Relaxed structures from a DFT study of C on Si's site next to a vacancy of O in SiO2 (P3221)

They can include metastable forms and reference structures, such as a clean host or a free molecule. Learned potentials proposed many of the starting structures, and made any amorphous part.

A periodic cell (CO95Si47, charge -1, net moment 1 μB), relaxed in HSE06:
143
Lattice="-12.4556 4.3147 0 -2.4911 -12.9442 0 7.4733 4.3147 10.9336" pbc="T T T"
Si -8.824 -6.503 0.026
Si -6.142 -2.078 0.013
Si -8.545 2.234 0.016
O -4.597 -10.59 0.402
C -13.024 -6.985 0.574
O -4.726 -1.776 0.704
O -9.699 -1.739 0.728
O -12.169 2.461 0.744
O -7.111 2.469 0.705
O -10.184 -6.939 0.754
O -2.428 -6.253 0.784
O -5 -6.836 0.947
O -12.278 -2.322 0.992
O -7.607 -6.35 1.065
O -7.221 -2.578 1.109
O -2.237 -2.577 1.062
O -9.63 1.836 1.131
O -1.746 -11.433 1.208
Si -3.19 -10.545 1.246
O -4.611 1.808 1.185
Si -11.499 -6.72 1.657
Si -1.198 -6.412 1.804
Si -8.645 -2.29 1.812
Si -3.583 -2.094 1.802
Si -11.051 2.067 1.847
Si -6.255 -6.589 1.909
Si -6.052 2.057 1.853
O -3.236 -9.365 2.385
O -1.359 1.14 2.414
O -11.242 -5.342 2.542
O -9.214 -3.647 2.463
O -3.244 -0.782 2.65
O -11.449 0.698 2.586
O -6.585 0.722 2.589
O -1.11 -5.083 2.708
O -4.126 -3.316 2.698
O -11.52 -7.891 2.781
O -6.444 -7.904 2.829
O -1.395 -7.618 2.837
O -5.97 -5.272 2.797
O -8.45 -1.144 2.927
O -5.933 3.265 2.915
O 1.562 -1.122 2.983
Si -10.263 -4.4 3.442
Si -2.282 0.31 3.401
Si -2.493 -8.565 3.539
Si -5.034 -4.255 3.627
Si -0.085 -4.231 3.6
Si -7.529 -0.043 3.653
Si -7.51 -8.667 3.774
Si -9.965 4.23 3.792
O -11.108 -3.291 4.256
O -0.93 -3.086 4.336
O -3.357 1.173 4.293
O -3.553 -7.676 4.402
O -8.456 -7.563 4.444
O -8.493 0.99 4.414
O -6.019 -3.341 4.511
O -1.447 -0.532 4.542
O -1.69 -9.502 4.577
O -9.385 -5.182 4.553
O -4.029 -5.086 4.568
O 1.504 0.903 4.579
O 0.696 -5.117 4.695
O -6.59 -0.775 4.73
O -8.987 3.492 4.852
O -4.29 3.496 4.969
Si 1.223 -6.466 5.393
Si -8.74 -6.351 5.45
Si -3.71 -6.419 5.407
Si -1.142 -1.87 5.372
Si -6.209 -2.112 5.532
Si -3.719 2.104 5.547
Si 1.287 2.211 5.475
Si -8.642 2.093 5.582
O -9.83 -1.862 6.138
O -2.324 -6.18 6.191
O -7.401 -5.867 6.235
O 2.679 2.588 6.206
O -4.847 -1.78 6.302
O 0.195 -1.667 6.252
O -2.317 -2.306 6.401
O -2.374 2.465 6.359
O 0.166 -6.936 6.519
O -4.893 -6.643 6.481
O -7.3 2.154 6.461
O 2.605 -2.624 6.557
O -7.347 -2.528 6.582
O -4.795 1.455 6.591
O 0.194 1.873 6.601
O -7.302 6.079 6.553
Si -1.226 -6.649 7.269
Si -6.248 -6.315 7.295
Si 1.238 -2.274 7.317
Si -8.76 -2.239 7.297
Si -3.65 -2.175 7.289
Si 3.746 2.026 7.277
Si -1.201 2.045 7.363
Si -6.114 1.779 7.503
O 3.238 0.639 7.923
O -1.688 -8.02 7.978
O 3.225 -7.919 8.019
O 0.709 -3.653 7.955
O -4.205 5.24 7.983
O -4.021 -3.547 8.052
O -1.546 0.648 8.074
O -1.078 -5.499 8.388
O 3.866 -5.368 8.361
O -5.995 -5.164 8.43
O -3.482 -1.054 8.426
O -5.823 3.135 8.352
O 3.945 3.104 8.447
O 1.452 -1.183 8.49
O -6.513 0.55 8.498
O -1.077 3.179 8.497
Si -4.998 4.329 9.047
Si 2.368 -8.708 9.133
Si -0.131 -4.407 9.101
Si 2.37 -0.017 9.114
Si -0.097 4.272 9.143
Si -4.931 -4.196 9.221
Si -2.517 -0.014 9.169
Si 4.7 -4.431 9.412
O 3.765 -3.119 9.694
O 1.442 1.107 9.801
O -1.007 5.385 9.846
O 1.332 -7.714 9.854
O -1.034 -3.316 9.86
O -3.447 1.088 9.88
O -5.988 5.302 9.865
O -3.941 3.677 10.077
O -3.997 -5.058 10.194
O 0.836 -5.137 10.156
O -5.573 -3.023 10.171
O 5.887 3.545 10.174
O -1.585 -0.758 10.253
O 3.329 -0.62 10.261
O 0.843 3.608 10.264
O 5.001 -5.166 10.796
Si 1.372 -6.476 10.893
Si 3.666 -2.069 10.899
Si 6.349 2.195 10.931
Si -3.617 2.33 10.893

A periodic cell (CO95Si47, charge -2), relaxed in HSE06:
143
Lattice="-12.4556 4.3147 0 -2.4911 -12.9442 0 7.4733 4.3147 10.9336" pbc="T T T"
Si -6.131 -10.728 0.038
Si -1.206 -2.15 0.087
O -2.297 -6.112 0.529
O -12.261 -6.057 0.674
O -7.224 -6.137 0.704
O -4.91 -1.797 0.74
O -12.314 -2.673 0.829
O -9.845 -1.73 0.809
O -7.347 2.388 0.783
O -4.773 -10.467 0.861
O -7.406 -2.567 1.03
O -2.432 -2.553 1.043
O 0.12 -2.073 0.984
O -9.827 1.59 1.036
O -4.74 -6.85 1.12
O -9.757 -6.697 1.052
O -4.803 1.823 1.087
O -2.256 -11.155 1.153
Si -1.192 -6.545 1.628
Si -6.157 -6.574 1.829
Si -11.168 -6.449 1.802
Si -3.793 -2.219 1.81
Si -3.643 -10.895 1.923
Si -8.737 -2.2 1.886
Si -6.195 2.072 1.858
Si -11.125 1.84 1.996
O -1.733 -7.851 2.407
O -11.566 -7.856 2.496
O -0.89 -5.249 2.493
O -6.6 -7.928 2.575
O -4.253 -3.531 2.606
O -9.261 -3.466 2.705
O -1.56 0.686 2.682
O -6.507 0.769 2.739
O -3.596 -0.981 2.817
O -6.101 3.356 2.837
O -6.058 -5.395 2.92
O -11.083 -5.286 2.89
O -8.392 -0.989 2.865
O -10.853 3.18 2.882
O -3.478 -9.707 2.995
O 1.041 -3.723 2.954
Si -7.606 -8.604 3.64
Si -2.513 -8.561 3.614
Si -9.972 4.316 3.59
Si -5.165 -4.296 3.687
Si -2.536 -0.131 3.675
Si 0.02 -4.818 3.812
Si -10.329 -4.104 3.762
Si -7.506 -0.012 3.76
O 0.976 -7.445 4.235
O 1.549 1.094 4.324
O -3.466 -7.526 4.392
O -8.462 -7.449 4.364
O -8.478 1.081 4.43
O -6.138 -3.277 4.452
O -1.509 -9.287 4.646
O -1.654 -1.144 4.558
O -3.379 0.927 4.551
C 0.178 -6.384 4.745
O -4.183 -5.014 4.737
O -0.93 -3.749 4.654
O -4.247 3.463 4.682
O -9.023 3.638 4.709
O -9.447 -4.981 4.826
O -6.575 -0.737 4.856
Si 1.385 2.294 5.389
Si -3.741 -6.373 5.476
Si -8.768 -6.284 5.456
Si -1.112 -2.382 5.454
Si -3.669 2.198 5.495
Si -8.595 2.287 5.476
Si -6.117 -2.109 5.585
O -9.212 -2.056 5.783
O -4.564 -1.917 6.051
O 0.299 -1.898 6.08
O 0.158 -6.474 6.176
O -7.375 -5.93 6.198
O -7.159 2.545 6.158
O -2.286 2.637 6.19
O 2.732 2.556 6.228
O -4.947 -6.878 6.423
O -2.476 -6.057 6.39
O 0.221 1.846 6.408
O 2.807 -2.397 6.635
O -4.718 1.756 6.638
O -7.266 6.029 6.57
O -2.136 -2.628 6.682
O -6.899 -2.507 6.924
Si -1.123 -6.49 7.147
Si -8.549 -2.311 7.143
Si -6.281 -6.506 7.235
Si -1.14 2.129 7.202
Si -3.594 -2.299 7.278
Si 1.337 -2.226 7.261
Si -6.159 2.028 7.309
Si 3.817 2.077 7.323
O -1.477 -7.896 7.937
O -1.569 0.735 7.884
O -4.305 5.078 7.932
O -9.006 -3.629 8.047
O -6.689 0.684 8.001
O 3.297 0.731 8.038
O -4.112 -3.581 8.105
O 0.917 -3.548 8.064
O 3.838 -5.424 8.298
O -3.474 -1.045 8.295
O 1.338 -0.992 8.301
O -0.928 3.285 8.295
O -5.99 -5.41 8.375
O -0.888 -5.438 8.357
O -6.046 3.183 8.426
O 4.051 3.206 8.444
Si -7.691 -0.056 9.041
Si -2.479 0.005 8.997
Si -0.004 4.396 9.013
Si 2.536 -8.644 9.142
Si -5.097 -4.317 9.147
Si -0.003 -4.343 9.112
Si 2.295 0.033 9.082
Si -5.115 4.31 9.092
O 3.82 -3.258 9.75
O -3.343 1.127 9.742
O -0.997 5.474 9.691
O 1.357 1.137 9.779
O 1.562 -7.605 9.916
O -6.061 -3.257 9.87
O -1.001 -3.323 9.879
O -6.047 5.345 9.884
O -1.528 -0.751 10.054
O -4.087 3.612 10.117
O 0.939 -5.051 10.215
O -6.77 -0.742 10.189
O 3.16 -0.739 10.195
O 0.793 3.662 10.212
O -4.23 -5.058 10.295
O 5.947 3.561 10.27
Si -6.214 -2.056 10.93
Si -1.154 -2.076 10.889
Si 3.728 -2.095 10.857
Si -3.662 2.242 10.856
Si 1.176 2.265 10.916
Si -1.262 6.482 10.932

A periodic cell (CO95Si47, charge -1, net moment 1 μB), relaxed in DD-r2SCAN (41.7% exact exchange):
143
Lattice="-12.2604 4.2471 0 -2.4521 -12.7414 0 7.3562 4.2471 10.7833" pbc="T T T"
Si -8.669 -6.356 0.001
Si -6.019 -2.019 0.011
Si -8.407 2.202 0.011
O -4.525 -10.449 0.34
C -12.829 -6.845 0.549
O -4.581 -1.731 0.631
O -2.288 -6.129 0.691
O -9.453 -1.696 0.664
O -6.969 2.41 0.668
O -11.928 2.456 0.683
O -9.99 -6.791 0.769
O -4.818 -6.7 1.016
O -7.411 -6.252 0.971
O -2.135 -2.536 1.101
O -11.986 -2.25 1.054
O -9.446 1.772 1.141
O -1.728 -11.269 1.194
Si -3.162 -10.406 1.228
O -7.03 -2.525 1.152
O -4.517 1.749 1.199
Si -11.317 -6.625 1.636
Si -1.142 -6.334 1.779
Si -8.477 -2.273 1.792
Si -3.514 -2.096 1.773
Si -10.874 2.009 1.811
Si -5.96 1.975 1.835
Si -6.132 -6.525 1.889
O -1.38 1.064 2.332
O -3.259 -9.272 2.392
O -9.09 -3.628 2.373
O -11.336 0.642 2.485
O -6.508 0.636 2.52
O -11.111 -5.282 2.552
O -4.111 -3.345 2.566
O -6.371 -7.869 2.724
O -11.344 -7.833 2.696
O -1.378 -7.59 2.714
O -3.233 -0.836 2.694
O -1.142 -5.076 2.764
O -5.926 -5.267 2.858
O -5.885 3.141 2.929
O -8.351 -1.179 2.951
O 1.523 -1.165 2.983
Si -10.131 -4.311 3.391
Si -2.288 0.301 3.363
Si -2.503 -8.422 3.479
Si -5.009 -4.176 3.581
Si -0.121 -4.156 3.563
Si -7.458 -0.037 3.621
Si -7.43 -8.547 3.718
Si -9.836 4.162 3.739
O -10.951 -3.161 4.147
O -0.952 -2.978 4.236
O -3.354 1.208 4.192
O -8.347 -7.391 4.306
O -3.53 -7.443 4.252
O -8.404 1.052 4.295
O -5.985 -3.186 4.364
O 1.441 0.956 4.427
O -9.272 -5.042 4.533
O -1.453 -0.457 4.544
O -1.747 -9.287 4.595
O -4.014 -4.894 4.601
O 0.683 -4.958 4.69
O -6.561 -0.679 4.771
O -8.891 3.497 4.857
O -4.267 3.486 4.954
Si -3.636 -6.261 5.33
Si 1.232 -6.319 5.32
Si -1.104 -1.805 5.313
Si -8.592 -6.225 5.36
Si 1.267 2.204 5.393
Si -6.109 -2.039 5.467
Si -8.494 2.09 5.513
Si -3.648 2.106 5.473
O -2.223 -6.082 6.049
O -9.606 -1.823 6.012
O -7.234 -5.77 6.098
O 0.268 -1.644 6.118
O 2.687 2.544 6.056
O -4.708 -1.755 6.155
O -2.262 2.457 6.193
O -7.122 2.114 6.324
O -4.755 -6.544 6.438
O -2.21 -2.259 6.389
O 0.228 -6.818 6.466
O 2.631 -2.601 6.535
O -7.138 5.978 6.488
O -7.166 -2.506 6.564
O -4.647 1.439 6.558
O 0.259 1.815 6.564
Si -1.186 -6.571 7.161
Si -6.135 -6.233 7.188
Si 1.239 -2.268 7.225
Si -8.605 -2.229 7.204
Si -3.579 -2.157 7.199
Si -1.164 1.992 7.244
Si 3.697 1.968 7.158
Si -5.996 1.732 7.41
O -1.682 -7.942 7.817
O 0.68 -3.643 7.811
O 3.153 0.592 7.765
O -4.156 5.121 7.823
O 3.138 -7.839 7.868
O -3.985 -3.531 7.911
O -1.583 0.597 7.883
O -1.091 -5.458 8.306
O 3.778 -5.326 8.293
O -5.933 -5.116 8.346
O -5.753 3.06 8.291
O 1.397 -1.202 8.414
O -3.472 -1.076 8.367
O -6.419 0.503 8.368
O 3.845 3.013 8.351
O -1.078 3.078 8.411
Si -4.942 4.279 8.926
Si 2.274 -8.567 9
Si -0.17 -4.334 8.973
Si -2.515 0.003 9.031
Si 2.307 -0.017 8.981
Si -0.117 4.199 9.005
Si -4.883 -4.129 9.097
Si 4.615 -4.37 9.299
O 1.239 -7.542 9.65
O -1.067 -3.203 9.648
O 3.697 -3.056 9.553
O 1.397 1.121 9.639
O -3.412 1.14 9.701
O -5.92 5.289 9.681
O -1.014 5.339 9.653
O -5.513 -2.939 10.002
O -3.895 3.693 9.986
O 0.764 -5.005 10.078
O -3.964 -4.942 10.107
O -1.569 -0.673 10.128
O 3.27 -0.578 10.128
O 5.729 3.545 10.083
O 0.81 3.59 10.151
Si 1.323 -6.362 10.735
O 4.917 -5.058 10.692
Si 3.653 -2.008 10.748
Si -3.516 2.346 10.748
Si 6.259 2.204 10.779

A periodic cell (CO95Si47, charge -2), relaxed in DD-r2SCAN (41.7% exact exchange):
143
Lattice="-12.2604 4.2471 0 -2.4521 -12.7414 0 7.3562 4.2471 10.7833" pbc="T T T"
Si -6.004 -10.519 0.042
Si -13.453 -6.239 0.002
Si -8.559 2.158 0.006
Si -1.162 -2.089 0.103
O -2.203 -6.074 0.46
O -7.061 -6.023 0.644
O -12.009 -5.942 0.62
O -4.736 -1.79 0.659
O -9.601 -1.727 0.724
O -7.138 2.373 0.703
O -4.615 -10.271 0.786
O -12.043 -2.645 0.889
O -12.051 2.197 0.907
O -4.622 -6.738 1.139
O -9.549 -6.607 1.086
O -7.195 -2.516 1.099
O -2.302 -2.497 1.137
O -9.573 1.579 1.1
O -4.64 1.8 1.14
O -2.15 -10.962 1.197
Si -1.155 -6.478 1.605
Si -6.055 -6.49 1.797
Si -10.976 -6.371 1.776
Si -3.713 -2.214 1.8
Si -6.067 2.011 1.83
Si -3.565 -10.731 1.898
Si -8.574 -2.19 1.866
Si -10.914 1.792 1.981
O -11.418 -7.777 2.412
O -1.71 -7.772 2.367
O -6.544 -7.845 2.482
O -0.929 -5.184 2.472
O -4.217 -3.532 2.535
O -9.138 -3.46 2.627
O -1.584 0.646 2.585
O -6.439 0.688 2.627
O -3.599 -1.009 2.839
O -6 -5.359 2.924
O -10.928 -5.26 2.902
O 1.023 -3.715 2.888
O 1.543 -1.149 2.908
O -8.324 -1.006 2.881
O -6.028 3.233 2.867
O -3.45 -9.585 3.004
Si -9.848 4.266 3.548
Si -7.511 -8.472 3.594
Si -2.509 -8.415 3.583
Si -5.133 -4.226 3.643
Si -2.535 -0.119 3.623
Si -10.179 -4.054 3.717
Si -7.424 -0.002 3.705
Si -0.01 -4.743 3.761
O 0.943 -7.327 4.163
O 1.493 1.144 4.223
O -8.364 -7.307 4.274
O -3.453 -7.339 4.284
O -6.09 -3.162 4.338
O -8.353 1.142 4.318
O -1.638 -1.075 4.53
O -3.355 0.968 4.456
O -0.923 -3.654 4.579
O -1.541 -9.083 4.666
C 0.202 -6.253 4.704
O -4.19 -4.884 4.749
O -4.172 3.479 4.668
O -8.906 3.656 4.695
O -9.296 -4.875 4.799
O -6.496 -0.661 4.829
Si 1.376 2.291 5.333
Si -8.613 -6.174 5.391
Si -3.69 -6.242 5.419
Si -1.084 -2.31 5.392
Si -3.59 2.205 5.435
Si -8.444 2.3 5.404
Si -6.035 -2.045 5.5
O -9.036 -2.014 5.672
O -4.483 -1.888 5.942
O 0.331 -1.846 5.986
O 0.187 -6.372 6.123
O -7.203 -5.851 6.082
O -7.001 2.526 6.051
O 2.749 2.527 6.106
O -2.186 2.6 6.082
O -2.402 -5.938 6.276
O -4.819 -6.795 6.409
O 0.286 1.801 6.395
O -7.098 5.937 6.532
O -2.08 -2.569 6.624
O 2.806 -2.351 6.573
O -4.598 1.753 6.594
O -6.783 -2.475 6.836
Si -8.422 -2.301 7.036
Si -1.097 -6.411 7.062
Si -1.101 2.06 7.125
Si -6.177 -6.441 7.159
Si -3.55 -2.288 7.177
Si 1.334 -2.217 7.169
Si -6.054 1.982 7.218
Si 3.77 2.025 7.232
O -1.58 0.663 7.733
O -1.489 -7.82 7.796
O -6.616 0.635 7.848
O -4.273 4.946 7.807
O -8.892 -3.628 7.887
O -4.082 -3.582 7.949
O 0.884 -3.556 7.896
O 3.209 0.681 7.887
O 3.744 -5.387 8.208
O -3.474 -1.074 8.227
O -5.942 -5.375 8.324
O -0.893 -5.409 8.304
O 1.302 -1.044 8.258
O -0.934 3.166 8.259
O -5.988 3.086 8.371
O 3.958 3.115 8.383
Si -7.608 -0.06 8.909
Si -2.495 0.007 8.87
Si -0.026 4.314 8.907
Si 2.472 -8.508 9.023
Si -5.047 -4.258 9.03
Si -0.028 -4.272 8.988
Si 2.238 0.027 8.971
Si -5.081 4.24 8.992
O -3.35 1.17 9.534
O -1.005 5.409 9.543
O 3.71 -3.18 9.57
O 1.303 1.145 9.62
O 1.522 -7.427 9.739
O -5.986 -3.171 9.716
O -1.009 -3.208 9.684
O -6.006 5.305 9.724
O -1.565 -0.676 9.976
O 0.896 -4.909 10.13
O -6.696 -0.693 10.079
O 3.118 -0.681 10.101
O -4.071 3.606 10.057
O 0.78 3.644 10.121
O -4.176 -4.948 10.189
O 5.833 3.553 10.179
Si 3.681 -2.053 10.702
Si -1.127 -2.01 10.737
Si -3.586 2.226 10.708
Si 1.194 2.246 10.776

A periodic cell (CO95Si47, charge -1, net moment 1 μB), relaxed in r2SCAN:
143
Lattice="-12.2978 4.2601 0 -2.4596 -12.7802 0 7.3787 4.2601 10.8319" pbc="T T T"
Si -6.031 -2.014 0.009
Si -8.433 2.206 0.006
O -4.539 -10.48 0.318
C -12.866 -6.866 0.553
O -9.445 -1.689 0.643
O -4.566 -1.727 0.606
O -6.971 2.411 0.647
O -2.241 -6.111 0.653
O -11.939 2.489 0.661
O -9.993 -6.797 0.787
O -7.383 -6.255 0.925
O -4.769 -6.723 1.072
O -2.111 -2.548 1.134
O -11.978 -2.269 1.101
O -1.73 -11.318 1.219
Si -3.188 -10.456 1.247
O -7.021 -2.538 1.183
O -4.517 1.729 1.221
O -9.456 1.751 1.163
Si -11.347 -6.653 1.643
Si -1.13 -6.369 1.789
Si -8.494 -2.29 1.802
Si -3.525 -2.126 1.782
Si -10.907 2.004 1.816
Si -5.983 1.957 1.843
Si -6.133 -6.563 1.898
O -1.405 1.011 2.316
O -3.325 -9.341 2.445
O -9.118 -3.669 2.36
O -4.137 -3.416 2.527
O -11.395 0.617 2.467
O -6.537 0.593 2.509
O -11.17 -5.312 2.597
O -11.357 -7.896 2.69
O -6.401 -7.943 2.694
O -1.392 -7.669 2.678
O -1.167 -5.135 2.828
O -3.287 -0.881 2.761
O -5.978 -5.32 2.921
O -8.404 -1.207 2.998
O 1.509 -1.19 3.016
O -5.938 3.117 2.966
Si -10.172 -4.318 3.412
Si -2.323 0.287 3.387
Si -2.535 -8.449 3.497
Si -5.045 -4.191 3.6
Si -0.135 -4.17 3.588
Si -7.5 -0.04 3.644
Si -7.474 -8.579 3.724
Si -9.874 4.176 3.752
O -11.002 -3.136 4.141
O -3.566 -7.425 4.237
O -0.986 -2.973 4.234
O -3.398 1.234 4.189
O -8.397 -7.387 4.274
O -6.03 -3.157 4.345
O -8.456 1.083 4.286
O 1.423 0.993 4.397
O -9.305 -5.017 4.591
O -1.474 -0.433 4.605
O -1.773 -9.274 4.66
O -4.039 -4.86 4.667
O 0.7 -4.927 4.747
O -6.599 -0.643 4.835
O -8.935 3.538 4.913
O -4.297 3.531 4.999
Si 1.256 -6.317 5.348
Si -1.101 -1.807 5.346
Si -3.636 -6.258 5.356
Si -8.61 -6.238 5.378
Si 1.278 2.222 5.414
Si -6.116 -2.028 5.493
Si -8.513 2.107 5.539
Si -3.652 2.135 5.495
O -2.187 -6.088 6.041
O -9.589 -1.818 6.014
O -7.222 -5.791 6.099
O -4.677 -1.747 6.141
O 0.311 -1.648 6.115
O 2.725 2.555 6.057
O -2.23 2.497 6.175
O -7.109 2.133 6.321
O 0.27 -6.84 6.522
O -4.728 -6.579 6.502
O -2.174 -2.289 6.465
O -7.129 5.974 6.531
O 2.676 -2.63 6.598
O -7.141 -2.524 6.631
O -4.623 1.45 6.617
O 0.292 1.793 6.613
Si -1.177 -6.599 7.189
Si -6.141 -6.271 7.221
Si -8.611 -2.245 7.24
Si -3.581 -2.175 7.235
Si 3.719 1.959 7.186
Si 1.255 -2.29 7.257
Si -1.16 1.989 7.26
Si -6.005 1.736 7.448
O -1.689 -7.992 7.824
O 0.682 -3.686 7.823
O 3.16 0.565 7.781
O -4.164 5.099 7.836
O 3.151 -7.891 7.878
O -4.015 -3.57 7.921
O -1.617 0.576 7.869
O -1.121 -5.49 8.362
O 3.771 -5.356 8.354
O -5.979 -5.154 8.407
O -3.511 -1.099 8.433
O -6.432 0.481 8.395
O 3.841 3.003 8.403
O -5.801 3.065 8.362
O 1.376 -1.223 8.471
O -1.095 3.064 8.462
Si 2.265 -8.588 9.035
Si -0.189 -4.343 9.01
Si 2.299 -0.018 9.021
Si -0.127 4.21 9.038
Si -4.972 4.299 8.975
Si -4.913 -4.147 9.139
Si -2.541 0.013 9.061
Si 4.627 -4.383 9.353
O -1.099 -3.181 9.649
O 3.701 -3.049 9.586
O 1.207 -7.54 9.655
O 1.375 1.141 9.659
O -3.446 1.171 9.718
O -5.963 5.344 9.697
O -1.044 5.369 9.662
O -5.549 -2.925 10.031
O -3.92 3.742 10.069
O 0.743 -4.987 10.156
O -3.979 -4.935 10.178
O -1.565 -0.628 10.177
O 3.27 -0.553 10.194
O 0.809 3.629 10.215
O 5.729 3.598 10.159
Si 1.312 -6.375 10.778
O 4.943 -5.05 10.771
Si -1.303 -2.088 10.817
Si 3.687 -1.997 10.8
Si 6.281 2.236 10.83
Si -3.516 2.368 10.802

A periodic cell (CO95Si47, charge -2), relaxed in r2SCAN:
143
Lattice="-12.2978 4.2601 0 -2.4596 -12.7802 0 7.3787 4.2601 10.8319" pbc="T T T"
Si -6.007 -10.532 0.036
Si -13.476 -6.245 0.004
Si -8.557 2.189 0.005
Si -1.151 -2.073 0.094
O -2.17 -6.106 0.441
O -12.002 -5.958 0.599
O -7.053 -6.028 0.611
O -4.693 -1.802 0.622
O -4.583 -10.28 0.744
O -9.576 -1.733 0.674
O -7.1 2.415 0.66
O -12.03 2.232 0.843
O -12.032 -2.656 0.954
O -9.539 -6.66 1.124
O -7.163 -2.53 1.143
O -9.542 1.603 1.142
O -2.118 -10.995 1.229
O -4.606 -6.764 1.164
O -2.249 -2.498 1.191
O -4.604 1.797 1.177
Si -1.149 -6.512 1.631
Si -6.068 -6.516 1.796
Si -10.995 -6.417 1.787
Si -3.702 -2.238 1.809
Si -6.066 2.007 1.829
Si -3.566 -10.765 1.898
Si -8.586 -2.21 1.864
Si -10.933 1.804 1.974
O -11.461 -7.84 2.403
O -1.709 -7.838 2.369
O -6.575 -7.894 2.459
O -0.982 -5.207 2.519
O -4.218 -3.584 2.517
O -9.17 -3.506 2.599
O -1.604 0.627 2.551
O -6.477 0.652 2.58
O -10.97 -5.316 2.944
O 1.504 -1.158 2.948
O -8.394 -1.026 2.915
O -3.642 -1.034 2.877
O -11.274 0.513 2.852
O -6.056 3.208 2.915
O -3.489 -9.628 3.039
O -6.046 -5.39 2.951
Si -7.541 -8.497 3.609
Si -2.536 -8.441 3.608
Si -2.559 -0.111 3.629
Si -9.902 4.281 3.57
Si -5.163 -4.236 3.651
Si -10.207 -4.081 3.727
Si -7.465 0.003 3.704
Si -0.007 -4.755 3.787
O 0.937 -7.361 4.173
O 1.463 1.17 4.221
O -8.416 -7.317 4.266
O -3.492 -7.331 4.276
O -6.131 -3.138 4.311
O -8.396 1.178 4.298
O -3.395 1.003 4.439
O -0.934 -3.646 4.597
O -1.639 -1.035 4.569
O -1.58 -9.089 4.735
C 0.148 -6.314 4.733
O -4.169 3.541 4.718
O -8.951 3.7 4.746
O -9.302 -4.86 4.84
O -4.231 -4.869 4.803
O -6.516 -0.622 4.852
Si -8.628 -6.189 5.417
Si -3.704 -6.247 5.449
Si -1.08 -2.292 5.424
Si -8.467 2.318 5.425
Si 1.374 2.302 5.371
Si -6.059 -2.033 5.508
Si -3.59 2.233 5.459
O -9.09 -1.951 5.694
O -4.49 -1.878 5.947
O 0.356 -1.823 6.008
O -7.192 -5.873 6.091
O -7 2.547 6.057
O 2.782 2.546 6.108
O -2.156 2.61 6.091
O 0.211 -6.415 6.176
O -2.397 -5.926 6.296
O -4.804 -6.84 6.473
O 0.318 1.777 6.475
O 2.839 -2.381 6.619
O -4.587 1.76 6.641
O -7.095 5.949 6.58
O -2.073 -2.562 6.677
O -6.808 -2.493 6.853
Si -1.107 -6.449 7.103
Si -8.464 -2.299 7.056
Si -6.189 -6.481 7.201
Si -3.571 -2.301 7.205
Si 1.347 -2.242 7.205
Si -6.068 1.981 7.248
Si -1.102 2.041 7.173
Si 3.783 2.021 7.262
O -1.518 -7.884 7.808
O -1.61 0.626 7.755
O -4.292 4.924 7.83
O -8.94 -3.667 7.877
O -4.108 -3.63 7.946
O 0.876 -3.612 7.892
O -6.636 0.609 7.855
O 3.212 0.651 7.894
O 3.746 -5.432 8.287
O -3.534 -1.101 8.297
O 1.302 -1.089 8.338
O -0.969 3.141 8.341
O -0.912 -5.465 8.38
O -5.989 -5.418 8.396
O -6.034 3.076 8.434
O 3.938 3.108 8.442
Si -2.542 0.003 8.919
Si 2.461 -8.527 9.05
Si -0.043 -4.288 9.027
Si -7.632 -0.061 8.955
Si 2.245 0.019 9.018
Si -5.118 4.25 9.042
Si -0.044 4.314 8.957
Si -5.075 -4.273 9.068
O 3.705 -3.173 9.593
O -3.414 1.192 9.552
O 1.289 1.154 9.647
O -1.027 5.436 9.577
O 1.5 -7.421 9.746
O -6.023 -3.162 9.738
O -1.038 -3.194 9.691
O -6.062 5.341 9.746
O -6.698 -0.657 10.149
O -1.603 -0.648 10.061
O -4.102 3.645 10.142
O -4.177 -4.929 10.247
O 0.892 -4.884 10.204
O 3.151 -0.65 10.173
O 5.84 3.6 10.234
O 0.79 3.675 10.19
Si 3.711 -2.052 10.753
Si -1.128 -2.009 10.784
Si -3.592 2.243 10.763
Si 1.222 2.256 10.827
